Relaxed point defects in Na3AgLa4Te8 (R3m)

Each is one defect in a periodic cell, named by the atoms that it adds and removes. Nearby atoms may have rearranged, and its site needn't be the most stable one. Unless it was free, the lattice is the bulk crystal's, which may come from another functional.

Na in place of one La atom (Ag8La31Na25Te64, charge -2), relaxed in r2SCAN+rVV10:
128
Lattice="-9.2341 5.3313 14.676 -9.2341 -5.3313 -14.676 0 -10.6627 14.676" pbc="T T T"
Na -9.242 -5.344 -11.443
Na -9.234 -7.956 -7.397
Na -11.523 -4.006 -7.385
Na -6.951 -4.009 -7.393
Te -9.235 -5.325 -5.46
La -9.238 -10.661 -3.794
La -13.848 -2.67 -3.798
La -4.622 -2.671 -3.799
La -11.562 -6.672 -3.687
La -6.908 -6.672 -3.684
La -9.233 -2.643 -3.676
Te -9.236 -8.042 -1.841
Te -11.582 -3.974 -1.842
Te -6.884 -3.973 -1.839
Ag -9.233 -5.33 -1.231
Na -6.901 -9.317 0.049
Na -9.232 -13.387 0.087
Na -11.567 -9.323 0.054
Na -13.863 -5.351 0.052
Na -4.601 -5.35 0.051
Na -16.213 -1.303 0.085
Na -11.529 -1.313 0.054
Na -6.939 -1.313 0.055
Na -2.257 -1.306 0.084
Te -9.232 -10.642 1.85
Te -11.514 -6.641 1.853
Te -6.954 -6.64 1.854
Te -13.833 -2.674 1.853
Te -9.233 -2.7 1.86
Te -4.632 -2.673 1.852
La -11.534 -12.067 3.617
La -6.939 -12.076 3.622
La -13.84 -7.993 3.587
La -4.628 -7.988 3.59
La -16.216 -3.951 3.626
La -2.246 -3.948 3.626
La -13.922 0.029 3.624
La -9.237 -0.013 3.588
La -4.548 0.032 3.619
La -9.234 -7.992 3.673
La -11.539 -4.001 3.678
La -6.925 -3.999 3.681
Te -9.24 -13.437 5.4
Te -16.241 -1.283 5.409
Te -2.221 -1.271 5.404
Te -11.569 -9.321 5.497
Te -6.898 -9.317 5.5
Te -13.856 -5.369 5.502
Te -4.609 -5.364 5.506
Te -9.232 -5.332 5.51
Te -11.521 -1.304 5.498
Te -6.941 -1.303 5.496
Ag -9.231 -10.764 6.002
Ag -13.928 -2.627 6.011
Ag -4.528 -2.621 6.009
Na -13.842 -10.686 7.36
Na -4.626 -10.687 7.356
Na -11.517 -6.652 7.38
Na -6.951 -6.65 7.382
Na -16.177 -6.64 7.368
Na -2.289 -6.642 7.364
Na -9.232 -2.682 7.358
Na -11.574 1.339 7.363
Na -6.896 1.341 7.36
Te -11.51 -11.967 9.184
Te -6.962 -11.969 9.179
Te -13.845 -7.993 9.222
Te -4.623 -7.995 9.22
Te -16.126 -3.975 9.18
Te -2.343 -3.974 9.175
Te -13.852 -0.041 9.176
Te -9.233 -0.003 9.215
Te -4.622 -0.04 9.178
Te -9.238 -7.977 9.265
Te -11.521 -4.005 9.255
Te -6.946 -4.001 9.26
La -16.166 -9.33 11.014
La -11.539 -9.336 11.032
La -6.929 -9.336 11.028
La -2.301 -9.331 11.012
La -13.854 -5.32 11.024
La -4.609 -5.323 11.02
La -11.551 -1.331 11.019
La -6.917 -1.328 11.028
La -9.233 2.674 11.009
La -9.233 -5.332 11.063
Te -13.852 -10.732 12.818
Te -4.619 -10.731 12.815
Te -16.209 -6.627 12.818
Te -2.254 -6.627 12.817
Te -13.857 -2.657 12.843
Te -4.608 -2.661 12.848
Te -11.595 1.364 12.811
Te -6.869 1.37 12.814
Te -9.231 -10.671 12.853
Te -11.579 -6.682 12.922
Te -6.881 -6.685 12.921
Te -9.235 -2.621 12.92
Ag -13.966 -8.071 13.75
Ag -4.491 -8.073 13.753
Ag -9.23 0.136 13.752
Na -9.234 -8.024 14.738
Na -11.571 -3.98 14.732
Na -6.901 -3.983 14.736
Te -15.953 -9.212 16.335
Te -2.525 -9.204 16.325
Te -9.233 2.418 16.331
Te -11.543 -9.313 16.537
Te -6.934 -9.309 16.541
Te -13.843 -5.332 16.539
Te -4.638 -5.335 16.538
Te -11.533 -1.335 16.538
Te -6.938 -1.338 16.537
Te -9.238 -5.326 16.563
La -11.567 -6.675 18.336
La -6.908 -6.673 18.342
La -9.237 -2.636 18.336
Te -13.848 -7.993 20.17
Te -9.24 -8.044 20.189
Te -4.619 -7.99 20.169
Te -11.579 -3.973 20.187
Te -6.89 -3.968 20.188
Te -9.232 -0.002 20.174
Ag -9.233 -5.334 20.798
Te -11.513 -6.64 23.857
Te -6.956 -6.64 23.856
Te -9.235 -2.704 23.857
Te -9.234 -5.331 27.498
